Relaxed point defects in Be2GeSiAs4 (I-4)

Each is one defect in a periodic cell, named by the atoms that it adds and removes. Nearby atoms may have rearranged, and its site needn't be the most stable one. Unless it was free, the lattice is the bulk crystal's, which may come from another functional.

One As vacancy (As23Be12Ge6Si6, charge +1), relaxed in r2SCAN:
47
Lattice="2.684 -8.0519 -5.372 2.684 8.0519 -5.372 8.0519 -2.684 5.372" pbc="T T T"
Be 5.392 -2.727 -8.02
Be 5.145 2.931 -7.86
As 6.76 -1.345 -6.853
As 3.992 1.444 -6.748
As 4.059 -4.028 -6.611
Be 2.733 -2.699 -5.398
Be 8.04 -2.677 -5.441
Ge 5.39 0.014 -5.382
Ge 10.701 -0.003 -5.378
Ge 5.353 5.368 -5.347
Ge 5.334 -5.613 -5.116
As 6.826 -4 -4.015
As 12.197 -4.031 -3.966
As 3.929 -1.379 -4.02
As 9.249 -1.381 -4.028
As 6.82 1.387 -3.995
As 3.897 3.973 -3.996
Si 5.421 -7.912 -2.828
Be 8.101 -5.329 -2.702
Si 5.396 -2.673 -2.704
Si 10.724 -2.671 -2.712
Be 2.736 0.01 -2.696
Be 8.059 0.004 -2.71
Si 5.349 2.678 -2.664
Be 8.042 5.372 -2.689
As 9.404 -9.475 -1.383
As 6.706 -6.539 -1.393
As 4.071 -4.122 -1.367
As 9.471 -4.146 -1.367
As 1.343 -1.227 -1.392
As 6.725 -1.235 -1.384
As 9.421 1.23 -1.377
As 6.684 4.145 -1.38
As 4.07 1.196 -1.318
Be 10.494 5.13 -0.225
Be 5.364 -5.367 -0.014
Ge 8.091 -2.682 -0.01
Be 5.432 -0.023 -0.041
Be 10.731 0.005 -0.012
Ge 8.038 2.668 -0.007
As 9.483 -6.644 1.325
As 6.581 -4.028 1.34
As 4.163 -1.283 1.323
As 9.537 -1.311 1.378
As 6.612 1.289 1.384
Si 8.018 -5.345 2.674
Si 8.1 0.009 2.702

One As vacancy (As23Be12Ge6Si6, charge -1), loosely relaxed in r2SCAN:
47
Lattice="2.684 -8.0519 -5.372 2.684 8.0519 -5.372 8.0519 -2.684 5.372" pbc="T T T"
Be 5.415 -2.672 -8.049
Be 5.242 2.833 -7.891
As 4.046 -3.883 -6.775
As 6.801 -1.493 -6.71
As 4.029 1.413 -6.721
Be 8.029 -2.763 -5.354
Be 2.723 -2.685 -5.439
Ge 5.421 -0.057 -5.365
Ge 10.707 0.01 -5.377
Be 2.722 2.69 -5.374
Ge 5.061 -5.588 -5.236
As 6.748 -4.086 -4.043
As 12.24 -3.966 -3.996
As 3.913 -1.39 -4.012
As 9.268 -1.402 -4.008
As 6.841 1.382 -4.004
As 3.946 3.993 -4.002
Si 5.135 -7.919 -2.791
Be 8.023 -5.372 -2.705
Si 5.402 -2.705 -2.726
Si 10.741 -2.68 -2.696
Be 2.75 0.027 -2.702
Be 8.064 -0.004 -2.699
Si 5.372 2.666 -2.661
As 9.445 -9.448 -1.378
As 6.66 -6.629 -1.412
As 4.103 -4.142 -1.355
As 9.419 -4.147 -1.383
As 1.385 -1.213 -1.374
As 6.674 -1.218 -1.377
As 9.461 1.227 -1.375
As 6.709 4.15 -1.37
As 4.031 1.266 -1.337
Be 10.632 5.265 -0.162
Be 5.418 -5.398 -0.021
Ge 2.741 -2.664 0.038
Ge 8.068 -2.661 -0.016
Be 5.34 0.001 -0.035
Ge 8.079 2.686 -0.011
As 9.549 -6.676 1.334
As 6.592 1.312 1.339
As 6.612 -4.049 1.36
As 9.528 -1.291 1.371
As 4.121 -1.238 1.416
Si 8.086 -5.35 2.685
Be 5.381 -2.665 2.678
Si 8.086 0.072 2.67

One Be vacancy (As24Be11Ge6Si6, charge -2), loosely relaxed in r2SCAN:
47
Lattice="2.684 -8.0519 -5.372 2.684 8.0519 -5.372 8.0519 -2.684 5.372" pbc="T T T"
Be 5.347 -2.66 -8.089
As 3.999 -3.909 -6.754
As 6.747 -1.451 -6.749
As 3.989 1.449 -6.741
Be 8.06 -2.679 -5.388
Ge 5.366 -0.005 -5.374
Ge 5.321 -5.389 -5.331
As 3.854 -6.855 -4.078
As 12.251 -3.898 -4.056
As 6.823 -3.979 -4.012
As 3.897 -1.383 -4.001
As 9.294 -1.383 -4.004
As 6.823 1.376 -3.991
As 3.919 3.999 -4.015
Si 5.358 -8.01 -2.71
Be 2.723 -5.424 -2.72
Be 8.046 -5.369 -2.693
Si 5.364 -2.692 -2.685
Si 10.749 -2.729 -2.698
Be 2.65 -0.031 -2.668
Be 8.068 -0.007 -2.689
Si 5.361 2.694 -2.676
As 6.687 -6.601 -1.358
As 4.065 -4.168 -1.366
As 9.407 -4.139 -1.351
As 6.678 -1.226 -1.363
As 4.033 1.235 -1.362
As 9.424 1.239 -1.363
As 6.698 4.147 -1.364
As 9.507 -9.555 -1.31
As 1.244 -1.199 -1.308
Ge 8.086 -8.085 -0.045
Be 5.385 -5.38 -0.002
Be 10.732 -5.39 -0.014
Ge 2.68 -2.661 -0.045
Ge 8.041 -2.685 0.024
Be 5.354 0.002 -0.011
Be 10.731 -0.004 -0.009
Ge 8.089 2.722 0.043
As 6.587 1.317 1.348
As 9.517 -6.711 1.363
As 6.602 -4.084 1.39
As 4.148 -1.311 1.381
As 9.497 -1.294 1.386
Si 8.114 -5.372 2.698
Be 5.407 -2.661 2.701
Si 7.996 -0.003 2.699

One Be vacancy (As24Be11Ge6Si6, charge -1, atomic moments summing to 0.6 μB), loosely relaxed in r2SCAN:
47
Lattice="2.684 -8.0519 -5.372 2.684 8.0519 -5.372 8.0519 -2.684 5.372" pbc="T T T"
Be 5.339 -2.653 -8.072
Be 5.395 2.62 -8.086
As 3.998 -3.912 -6.739
As 6.744 -1.449 -6.743
As 3.993 1.447 -6.743
Be 8.056 -2.678 -5.384
Ge 5.364 -0.004 -5.372
Ge 10.771 -0.045 -5.376
Be 8.056 2.662 -5.371
Ge 5.355 5.391 -5.356
Ge 5.335 -5.383 -5.325
As 3.865 -6.875 -4.1
As 12.248 -3.903 -4.058
As 6.831 -3.982 -4
As 3.898 -1.391 -4.003
As 9.286 -1.39 -3.989
As 6.816 1.376 -3.991
As 3.905 3.995 -3.995
Si 5.36 -8.012 -2.694
Be 8.053 -5.374 -2.686
Si 5.367 -2.69 -2.683
Si 10.751 -2.731 -2.692
Be 2.688 0.027 -2.699
Be 8.061 -0.004 -2.686
Si 5.367 2.694 -2.67
Si 10.743 2.674 -2.682
As 9.474 -9.558 -1.374
As 6.699 -6.604 -1.352
As 4.045 -4.161 -1.378
As 9.41 -4.145 -1.351
As 1.31 -1.203 -1.39
As 6.68 -1.231 -1.36
As 4.045 1.242 -1.354
As 9.414 1.235 -1.352
As 6.689 4.148 -1.358
Be 10.727 -5.387 -0.009
Ge 8.049 -2.683 0.016
Be 5.367 0.001 -0.012
Be 10.743 0.004 -0.016
Ge 8.078 2.724 0.046
As 9.528 -6.701 1.377
As 6.588 -4.08 1.364
As 4.155 -1.293 1.386
As 9.506 -1.283 1.365
As 6.584 1.313 1.355
Be 5.381 -2.698 2.682
Si 8.023 0.005 2.687

One Si vacancy (As24Be12Ge6Si5, charge -4), loosely relaxed in r2SCAN:
47
Lattice="2.684 -8.0519 -5.372 2.684 8.0519 -5.372 8.0519 -2.684 5.372" pbc="T T T"
Be 5.414 -2.747 -8.13
Si 8.037 -0.027 -8.065
Be 5.358 2.675 -8.019
As 4.019 -3.922 -6.73
As 6.743 -1.497 -6.748
As 4.009 1.452 -6.668
Ge 5.415 -5.481 -5.44
Be 2.704 -2.691 -5.381
Be 8.141 -2.729 -5.441
Ge 10.722 0.003 -5.365
Ge 5.509 0.039 -5.304
Be 7.997 2.593 -5.33
Be 2.72 2.78 -5.323
Ge 5.238 5.329 -5.294
As 3.89 -6.737 -3.982
As 6.81 -4.005 -4.035
As 12.218 -4.01 -3.978
As 3.93 -1.367 -4.017
As 9.284 -1.392 -3.981
As 6.741 1.447 -3.858
As 4.033 3.881 -3.866
Be 8.052 0.036 -2.752
Be 8.056 -5.381 -2.727
Si 5.348 -2.711 -2.689
Si 10.782 -2.676 -2.672
Si 10.711 2.697 -2.666
Be 2.738 0.029 -2.646
Be 7.989 5.35 -2.632
As 4.15 1.342 -1.508
As 6.586 4.039 -1.494
As 9.412 -9.493 -1.38
As 6.673 -6.59 -1.379
As 9.423 -4.14 -1.368
As 1.323 -1.197 -1.395
As 6.671 -1.226 -1.386
As 4.024 -4.132 -1.319
As 9.403 1.233 -1.347
Be 5.27 0.022 -0.082
Ge 8.004 2.802 -0.074
Ge 8.034 -2.675 0.016
As 6.594 1.315 1.309
As 9.505 -6.665 1.385
As 6.557 -4.074 1.37
As 4.127 -1.314 1.352
As 9.525 -1.289 1.372
Si 8.048 0.031 2.668
Be 8.048 -2.684 5.366

One Si vacancy (As24Be12Ge6Si5, charge -2, atomic moments summing to 1.1 μB), loosely relaxed in r2SCAN:
47
Lattice="2.684 -8.0519 -5.372 2.684 8.0519 -5.372 8.0519 -2.684 5.372" pbc="T T T"
Be 5.402 -2.748 -8.065
Si 8.033 -0.027 -8.064
Be 5.362 2.676 -8.044
As 4.011 -3.942 -6.712
As 6.73 -1.481 -6.731
As 3.999 1.451 -6.713
Ge 5.404 -5.468 -5.397
Be 2.703 -2.687 -5.375
Be 8.045 -2.732 -5.392
Ge 10.719 0.001 -5.372
Be 8.031 2.649 -5.391
Be 2.715 2.721 -5.353
Ge 5.294 5.362 -5.354
Ge 5.442 0.043 -5.325
As 3.881 -6.758 -3.986
As 6.793 -4.009 -3.999
As 12.214 -4.022 -4.001
As 3.924 -1.352 -4.004
As 9.261 -1.394 -4.011
As 6.801 1.457 -3.96
As 3.995 3.931 -3.949
Be 8.056 -5.373 -2.707
Si 5.354 -2.683 -2.682
Si 10.757 -2.689 -2.682
Be 8.029 0.037 -2.701
Be 7.997 5.321 -2.695
Be 2.763 0.059 -2.646
As 9.391 -9.526 -1.371
As 6.676 -6.602 -1.39
As 4.031 -4.126 -1.355
As 9.425 -4.145 -1.362
As 1.334 -1.18 -1.403
As 6.672 -1.215 -1.363
As 9.425 1.238 -1.36
As 4.183 1.375 -1.438
As 6.603 4.064 -1.414
Ge 8.059 -2.662 0.008
Be 5.301 0.023 -0.042
Ge 8.015 2.709 -0.019
Be 10.731 5.354 -0.015
As 6.587 -4.069 1.344
As 9.506 -6.672 1.376
As 4.123 -1.322 1.361
As 9.534 -1.292 1.384
As 6.581 1.292 1.357
Si 8.048 -5.346 2.689
Si 8.046 0.004 2.686

One Si vacancy (As24Be12Ge6Si5, charge -3, atomic moments summing to 0.6 μB), loosely relaxed in r2SCAN:
47
Lattice="2.684 -8.0519 -5.372 2.684 8.0519 -5.372 8.0519 -2.684 5.372" pbc="T T T"
Be 5.427 -2.765 -8.075
Si 8.04 -0.027 -8.06
Be 5.362 2.678 -8.034
As 4.017 -3.927 -6.716
As 6.758 -1.494 -6.725
As 3.996 1.454 -6.703
Ge 5.403 -5.477 -5.417
Be 2.7 -2.682 -5.381
Be 8.131 -2.747 -5.43
Ge 10.727 0.002 -5.366
Be 8.03 2.652 -5.372
Be 2.684 8.039 -5.369
Ge 5.451 0.041 -5.33
Be 2.699 2.728 -5.35
Ge 5.284 5.333 -5.317
As 3.888 -6.748 -3.977
As 6.811 -4.007 -4.03
As 12.232 -4.026 -3.968
As 3.919 -1.359 -4.01
As 9.264 -1.381 -3.995
As 6.772 1.482 -3.941
As 4.009 3.858 -3.928
Be 8.056 -5.378 -2.723
Si 5.359 -2.694 -2.7
Si 10.766 -2.684 -2.681
Be 8.018 0.051 -2.697
Si 10.716 2.693 -2.673
Be 2.727 0.029 -2.634
Be 8.006 5.346 -2.629
As 4.121 1.352 -1.488
As 6.615 4.02 -1.488
As 9.418 -9.503 -1.368
As 6.679 -6.595 -1.381
As 9.418 -4.138 -1.371
As 1.321 -1.213 -1.382
As 6.654 -1.215 -1.369
As 4.038 -4.123 -1.348
As 9.405 1.24 -1.345
Be 5.261 0.037 -0.066
Ge 8.044 -2.664 0.009
Ge 8.019 2.788 -0.049
As 6.595 1.315 1.321
As 9.508 -6.665 1.381
As 6.573 -4.056 1.367
As 4.133 -1.32 1.367
As 9.518 -1.295 1.384
Si 8.044 0.029 2.68

One Si vacancy (As24Be12Ge6Si5, charge -1, atomic moments summing to 1.6 μB), loosely relaxed in r2SCAN:
47
Lattice="2.684 -8.0519 -5.372 2.684 8.0519 -5.372 8.0519 -2.684 5.372" pbc="T T T"
Si 8.04 -0.014 -8.057
Be 5.37 2.679 -8.058
Be 5.377 -2.703 -8.041
As 3.999 -3.925 -6.727
As 6.735 -1.473 -6.729
As 4.01 1.446 -6.73
Ge 5.394 -5.411 -5.398
Be 2.689 -2.696 -5.38
Be 8.043 -2.719 -5.384
Ge 10.723 0.001 -5.367
Be 2.708 2.699 -5.376
Be 8.017 2.671 -5.361
Ge 5.332 5.364 -5.352
Ge 5.419 0.026 -5.332
As 3.901 -6.754 -4.004
As 6.808 -4.003 -3.996
As 12.209 -4.004 -4.005
As 3.917 -1.375 -4.017
As 9.273 -1.396 -4.01
As 3.909 3.992 -3.987
As 6.807 1.405 -3.945
Be 8.045 -5.372 -2.692
Si 5.353 -2.686 -2.684
Si 10.75 -2.692 -2.679
Be 2.707 0.015 -2.708
Be 8.049 0.007 -2.688
Be 8.033 5.351 -2.7
As 9.406 -9.512 -1.364
As 6.662 -6.597 -1.361
As 4.038 -4.135 -1.354
As 9.424 -4.15 -1.365
As 1.322 -1.204 -1.378
As 6.687 -1.233 -1.368
As 4.095 1.244 -1.408
As 9.428 1.235 -1.367
As 6.671 4.138 -1.381
Ge 8.059 -2.679 0.001
Be 5.371 0.012 -0.028
Ge 8.033 2.706 -0.02
As 9.508 -6.675 1.376
As 6.593 -4.061 1.355
As 4.136 -1.298 1.358
As 9.517 -1.297 1.365
As 6.592 1.306 1.364
Si 8.049 -5.356 2.683
Si 8.047 0.002 2.682
Be 8.048 -2.691 5.358

One Ge vacancy (As24Be12Ge5Si6, charge -4), loosely relaxed in r2SCAN:
47
Lattice="2.684 -8.0519 -5.372 2.684 8.0519 -5.372 8.0519 -2.684 5.372" pbc="T T T"
Be 5.469 -2.64 -8.019
Si 8.004 -0.117 -7.997
Be 5.289 2.628 -8.009
As 4.015 -3.895 -6.733
As 6.63 -1.321 -6.616
As 4.083 1.334 -6.618
Ge 5.378 -5.387 -5.366
Be 7.983 -2.639 -5.442
Ge 10.71 0.006 -5.351
Be 2.744 2.664 -5.446
Ge 5.386 5.335 -5.373
Be 2.694 8.039 -5.363
Be 2.717 -2.63 -5.342
Be 8.003 2.595 -5.322
As 4.046 -1.288 -4.129
As 6.667 1.266 -4.113
As 3.921 -6.771 -3.975
As 6.805 -3.975 -3.995
As 12.191 -3.962 -3.953
As 9.229 -1.388 -4.019
As 3.913 3.978 -3.996
Be 2.747 -0.078 -2.754
Be 8.002 0.074 -2.761
Si 5.47 2.656 -2.756
Be 8.046 -5.367 -2.696
Si 5.247 -2.661 -2.743
Si 10.766 -2.556 -2.629
As 9.426 -9.504 -1.363
As 6.665 -6.613 -1.384
As 9.437 -4.128 -1.385
As 1.33 -1.225 -1.365
As 6.671 -1.242 -1.421
As 4.075 1.241 -1.406
As 9.423 1.225 -1.361
As 4.062 -4.195 -1.35
As 6.652 4.179 -1.344
Be 5.38 -0.009 -0.059
Ge 8.041 -2.683 -0.017
Ge 8.071 2.735 -0.004
As 4.162 -1.295 1.341
As 6.609 1.303 1.348
As 9.535 -6.657 1.359
As 6.581 -4.09 1.356
As 9.533 -1.309 1.356
Si 8.059 -5.371 2.685
Be 5.365 -2.691 2.674
Si 8.079 0.001 2.685

One Ge vacancy (As24Be12Ge5Si6, charge -2, atomic moments summing to 1.1 μB), loosely relaxed in r2SCAN:
47
Lattice="2.684 -8.0519 -5.372 2.684 8.0519 -5.372 8.0519 -2.684 5.372" pbc="T T T"
Be 5.404 -2.656 -8.052
Si 8.026 -0.052 -8.055
Be 5.343 2.667 -8.077
As 4.01 -3.891 -6.733
As 6.655 -1.349 -6.715
As 4.079 1.397 -6.734
Ge 5.382 -5.352 -5.36
Be 7.98 -2.627 -5.406
Be 2.73 2.619 -5.391
Be 7.987 2.596 -5.377
Ge 5.367 5.336 -5.381
Be 2.765 -2.586 -5.35
As 4.097 -1.235 -4.058
As 3.919 -6.75 -4.017
As 6.823 -3.963 -3.985
As 12.187 -3.986 -4
As 9.265 -1.376 -4.024
As 6.738 1.294 -3.999
As 3.902 3.97 -4.007
Be 8.061 -5.353 -2.69
Si 5.298 -2.658 -2.707
Si 10.761 -2.622 -2.67
Be 2.73 -0.069 -2.713
Be 8.022 -0.022 -2.704
Si 5.371 2.653 -2.699
Si 10.743 2.666 -2.683
Be 8.04 5.359 -2.703
As 9.418 -9.504 -1.373
As 6.675 -6.6 -1.39
As 4.05 -4.176 -1.368
As 9.445 -4.125 -1.363
As 6.676 -1.257 -1.365
As 1.313 -1.237 -1.363
As 4.039 1.223 -1.359
As 9.421 1.194 -1.376
As 6.644 4.164 -1.375
Ge 8.049 -8.031 0.001
Ge 8.04 -2.701 0.015
Be 5.374 -0.012 -0.029
Ge 8.052 2.703 -0.014
As 9.544 -6.632 1.344
As 4.148 -1.314 1.343
As 6.562 -4.113 1.371
As 9.521 -1.328 1.388
As 6.595 1.307 1.356
Si 8.064 0.009 2.685
Be 8.051 -2.692 5.361

One Ge vacancy (As24Be12Ge5Si6, charge -3, atomic moments summing to 0.6 μB), loosely relaxed in r2SCAN:
47
Lattice="2.684 -8.0519 -5.372 2.684 8.0519 -5.372 8.0519 -2.684 5.372" pbc="T T T"
Be 5.404 -2.654 -8.046
Si 8.027 -0.054 -8.039
Be 5.342 2.646 -8.038
As 3.999 -3.895 -6.731
As 6.646 -1.356 -6.699
As 4.092 1.349 -6.688
Ge 5.393 -5.368 -5.383
Be 7.975 -2.627 -5.384
Ge 10.72 0.007 -5.356
Be 2.753 2.634 -5.383
Ge 5.377 5.332 -5.374
Be 2.718 -2.626 -5.332
Be 8.006 2.606 -5.313
As 4.048 -1.288 -4.126
As 6.684 1.268 -4.103
As 3.926 -6.751 -4.011
As 6.799 -3.968 -3.981
As 12.182 -3.973 -3.986
As 9.238 -1.365 -4
As 3.927 3.971 -3.984
Be 8.048 -5.363 -2.693
Si 5.251 -2.647 -2.732
Si 10.748 -2.608 -2.658
Be 2.746 -0.085 -2.743
Be 8.007 0.074 -2.737
Si 5.467 2.644 -2.742
Si 10.748 2.674 -2.682
Be 8.045 5.361 -2.692
As 9.425 -9.505 -1.367
As 6.669 -6.598 -1.372
As 9.429 -4.133 -1.37
As 1.329 -1.23 -1.363
As 6.669 -1.236 -1.406
As 4.072 1.234 -1.403
As 9.439 1.204 -1.356
As 4.07 -4.186 -1.343
As 6.637 4.19 -1.347
Ge 8.036 -2.681 -0.005
Be 0.007 -0.011 -0.005
Be 5.373 -0.007 -0.048
Ge 8.057 2.717 -0.013
As 4.154 -1.305 1.347
As 9.536 -6.662 1.361
As 6.581 -4.093 1.369
As 9.528 -1.323 1.378
As 6.599 1.305 1.351
Si 8.071 0.005 2.682

One Ge vacancy (As24Be12Ge5Si6, charge -1, atomic moments summing to 1.6 μB), loosely relaxed in r2SCAN:
47
Lattice="2.684 -8.0519 -5.372 2.684 8.0519 -5.372 8.0519 -2.684 5.372" pbc="T T T"
Be 5.369 2.655 -8.061
Be 5.387 -2.657 -8.045
Si 8.033 -0.033 -8.035
As 4.005 -3.909 -6.743
As 6.711 -1.421 -6.701
As 4.023 1.452 -6.712
Ge 5.375 -5.364 -5.364
Be 2.71 -2.661 -5.392
Be 8.031 -2.664 -5.373
Be 8.019 2.642 -5.395
Be 2.697 2.661 -5.368
Ge 5.374 5.35 -5.378
As 3.919 -6.76 -4.009
As 6.833 -3.986 -3.994
As 12.197 -3.98 -3.998
As 9.276 -1.379 -4.009
As 3.957 -1.336 -4.043
As 6.789 1.348 -4.025
As 3.902 3.992 -4
Be 8.058 -5.371 -2.695
Si 5.346 -2.661 -2.717
Si 10.758 -2.643 -2.657
Be 2.718 0.004 -2.716
Be 8.024 -0.01 -2.713
Si 5.377 2.663 -2.716
Be 8.043 5.359 -2.701
As 9.417 -9.515 -1.37
As 6.686 -6.596 -1.377
As 4.058 -4.148 -1.384
As 9.427 -4.138 -1.372
As 1.332 -1.236 -1.385
As 6.676 -1.236 -1.368
As 4.054 1.233 -1.366
As 9.419 1.212 -1.379
As 6.66 4.152 -1.382
Ge 8.048 -8.048 0
Ge 8.042 -2.694 0.001
Be 0.009 -0.006 -0.02
Be 5.366 -0.005 -0.019
Ge 8.054 2.701 -0.005
As 9.529 -6.671 1.364
As 6.575 -4.087 1.365
As 4.142 -1.312 1.362
As 9.501 -1.307 1.375
As 6.596 1.305 1.357
Si 8.056 -5.379 2.677
Si 8.048 0.002 2.689

One interstitial As atom (As25Be12Ge6Si6, charge +1), loosely relaxed in r2SCAN:
49
Lattice="2.684 -8.0519 -5.372 2.684 8.0519 -5.372 8.0519 -2.684 5.372" pbc="T T T"
Be 5.419 -2.602 -8.088
Si 7.957 0.137 -8.013
As 4.084 -3.765 -6.729
As 6.744 -1.405 -6.737
As 4.003 1.483 -6.73
Be 7.99 2.604 -5.455
Ge 5.392 -5.296 -5.38
Be 2.702 -2.641 -5.382
Be 8.064 -2.618 -5.397
Ge 5.337 0.009 -5.359
Be 2.687 2.682 -5.371
Ge 5.33 5.372 -5.403
As 3.866 -6.66 -4.033
As 6.855 -3.933 -4.005
As 12.211 -3.932 -4.008
As 3.891 -1.36 -3.98
As 9.274 -1.355 -4.002
As 6.808 1.37 -4.007
As 3.892 4.024 -4.018
Be 8.099 4.441 -2.776
Be 2.699 -5.368 -2.67
Be 8.094 -5.285 -2.693
Si 10.747 -2.65 -2.68
Si 5.374 -2.65 -2.685
Be 2.666 0.007 -2.686
Be 8.043 0.005 -2.688
Si 5.317 2.68 -2.736
Si 10.841 2.558 -2.642
As 6.692 -6.531 -1.417
As 4.068 -4.117 -1.363
As 1.286 -1.215 -1.393
As 6.669 -1.196 -1.363
As 4.018 1.272 -1.414
As 9.441 -4.091 -1.346
As 9.419 1.199 -1.346
As 6.603 4.064 -1.327
As 9.564 -9.241 -1.213
Be 5.421 0.168 -0.102
Ge 8.046 -2.642 0.047
Be 0.013 -0.01 -0.01
Ge 8.094 2.708 0.02
Ge 8.006 -7.933 0.069
As 3.855 -0.902 1.132
As 6.818 -4.448 1.216
As 9.615 -6.699 1.385
As 9.526 -1.262 1.413
As 6.627 1.396 1.369
As 5.905 -1.681 1.993
Si 8.147 0.17 2.7

One interstitial As atom (As25Be12Ge6Si6, charge +3), loosely relaxed in r2SCAN:
49
Lattice="2.684 -8.0519 -5.372 2.684 8.0519 -5.372 8.0519 -2.684 5.372" pbc="T T T"
Be 5.452 -2.602 -7.996
As 4.045 1.435 -6.783
As 3.981 -3.973 -6.667
As 6.761 -1.401 -6.699
Be 2.75 2.611 -5.475
Be 8.011 -2.667 -5.356
Ge 5.413 -5.397 -5.33
Ge 5.365 0.015 -5.345
Ge 10.708 0.025 -5.331
As 3.901 -6.737 -3.987
As 6.851 -4.004 -3.99
As 12.158 -3.932 -4.046
As 3.926 -1.399 -4.011
As 9.269 -1.378 -3.996
As 6.851 1.386 -3.998
As 4.083 4.035 -4.031
Si 5.38 -8.016 -2.679
Be 8.049 -5.378 -2.668
Be 2.699 -5.344 -2.704
Si 5.374 -2.71 -2.701
Si 10.693 -2.677 -2.658
Be 7.997 -0.066 -2.715
Be 2.752 -0.045 -2.681
Si 5.386 2.61 -2.638
As 9.336 1.286 -1.453
As 4.061 -4.15 -1.374
As 9.42 -4.16 -1.362
As 1.309 -1.179 -1.382
As 6.657 -1.241 -1.381
As 6.563 4.236 -1.431
As 9.33 -9.576 -1.279
As 6.683 -6.575 -1.346
As 4.051 1.196 -1.349
Ge 8.004 -2.717 -0.052
Ge 2.776 -2.574 -0.091
Ge 7.904 2.794 -0.094
Be 5.368 -5.356 -0.008
Be 10.718 -5.339 0.007
Be 0.04 0.022 -0.013
Be 5.381 -0.029 -0.034
As 9.63 1.316 1.316
As 9.527 -6.671 1.374
As 6.582 -4.062 1.371
As 9.469 -1.402 1.413
As 4.164 -1.274 1.393
As 6.564 1.264 1.387
Si 8.088 -5.33 2.661
Be 5.359 -2.693 2.663
Si 7.953 -0.11 2.787

One interstitial As atom (As25Be12Ge6Si6, charge -1), loosely relaxed in r2SCAN:
49
Lattice="2.684 -8.0519 -5.372 2.684 8.0519 -5.372 8.0519 -2.684 5.372" pbc="T T T"
Be 5.383 -2.74 -8.059
As 6.742 -1.452 -6.76
As 4.035 -3.942 -6.706
As 3.987 1.471 -6.747
Ge 5.425 -5.396 -5.387
Be 8.077 -2.66 -5.433
Ge 5.369 0.013 -5.387
Be 2.677 2.664 -5.348
Be 2.737 7.97 -5.3
As 8.82 -6.069 -4.422
As 3.911 -1.444 -4.075
As 3.943 -6.761 -4.012
As 6.843 -3.953 -4.024
As 12.237 -4.014 -3.951
As 9.3 -1.387 -4.018
As 6.852 1.383 -4.025
As 3.911 3.973 -4.03
Si 5.328 -2.732 -2.785
Si 5.408 -8.057 -2.709
Be 2.693 -5.392 -2.701
Si 10.751 -2.702 -2.681
Be 2.777 -0.218 -2.671
Be 8.04 -0.021 -2.714
Si 5.389 2.708 -2.726
Si 10.711 2.66 -2.673
Be 7.998 -5.238 -2.601
As 6.691 4.323 -1.555
As 6.628 -1.287 -1.503
As 4.034 1.2 -1.485
As 6.722 -6.617 -1.371
As 4.06 -4.173 -1.391
As 9.434 -4.142 -1.352
As 1.325 -1.273 -1.358
As 9.467 -9.647 -1.252
As 9.347 1.213 -1.301
Be 5.352 0.018 -0.131
Ge 8.026 2.922 -0.115
Ge 8.108 -8.076 0.002
Be 5.401 -5.376 -0.034
Be 10.718 -5.411 -0.042
Ge 2.714 -2.697 0.008
Ge 8.085 -2.612 0.015
As 7.418 0.029 0.951
As 6.626 -4.058 1.333
As 4.202 -1.246 1.292
As 9.523 -6.68 1.381
As 9.795 -1.485 1.468
Be 5.449 -2.599 2.562
Si 8.341 -0.313 2.935

One interstitial As atom (As25Be12Ge6Si6, charge -3), loosely relaxed in r2SCAN:
49
Lattice="2.684 -8.0519 -5.372 2.684 8.0519 -5.372 8.0519 -2.684 5.372" pbc="T T T"
Si 8.088 -0.019 -7.952
Be 5.396 2.694 -8.007
Be 5.452 -2.653 -7.906
As 4.058 -3.924 -6.622
As 6.824 -1.474 -6.588
As 3.997 1.534 -6.645
Be 2.762 -8.027 -5.356
Ge 5.429 -5.363 -5.252
Be 8.147 -2.752 -5.334
Be 2.742 -2.682 -5.34
Ge 5.368 0.016 -5.33
Be 7.983 2.711 -5.29
Ge 5.308 5.406 -5.268
As 9.388 -1.47 -4.031
As 6.778 1.402 -3.958
As 3.723 4.018 -4.042
As 3.946 -6.763 -3.919
As 6.914 -3.988 -3.912
As 3.903 -1.352 -3.948
As 10.671 -5.509 -3.785
As 12.478 -3.831 -3.799
Be 8.158 -0.075 -2.82
Si 5.245 2.793 -2.769
Be 2.652 0.063 -2.677
Be 8.035 -5.414 -2.593
Si 5.394 -2.672 -2.644
Si 10.855 -2.675 -2.62
As 9.488 1.17 -1.535
As 6.638 4.197 -1.497
As 1.322 -1.198 -1.371
As 6.787 -1.228 -1.428
As 4.047 1.288 -1.394
As 9.517 -9.53 -1.311
As 9.459 -4.152 -1.322
As 4.04 -4.106 -1.31
As 6.622 -6.563 -1.198
Ge 7.439 2.07 -0.63
Be 5.829 0.481 -0.413
Ge 8.113 -8.069 0.021
Be 10.643 0.022 -0.022
Ge 8.075 -2.67 0.051
As 9.565 -6.66 1.389
As 6.567 -4.035 1.4
As 4.192 -1.215 1.393
As 9.464 -1.221 1.397
As 5.89 0.731 1.744
Si 8.076 -5.338 2.666
Be 5.396 -2.617 2.715
Si 7.996 0.17 2.654
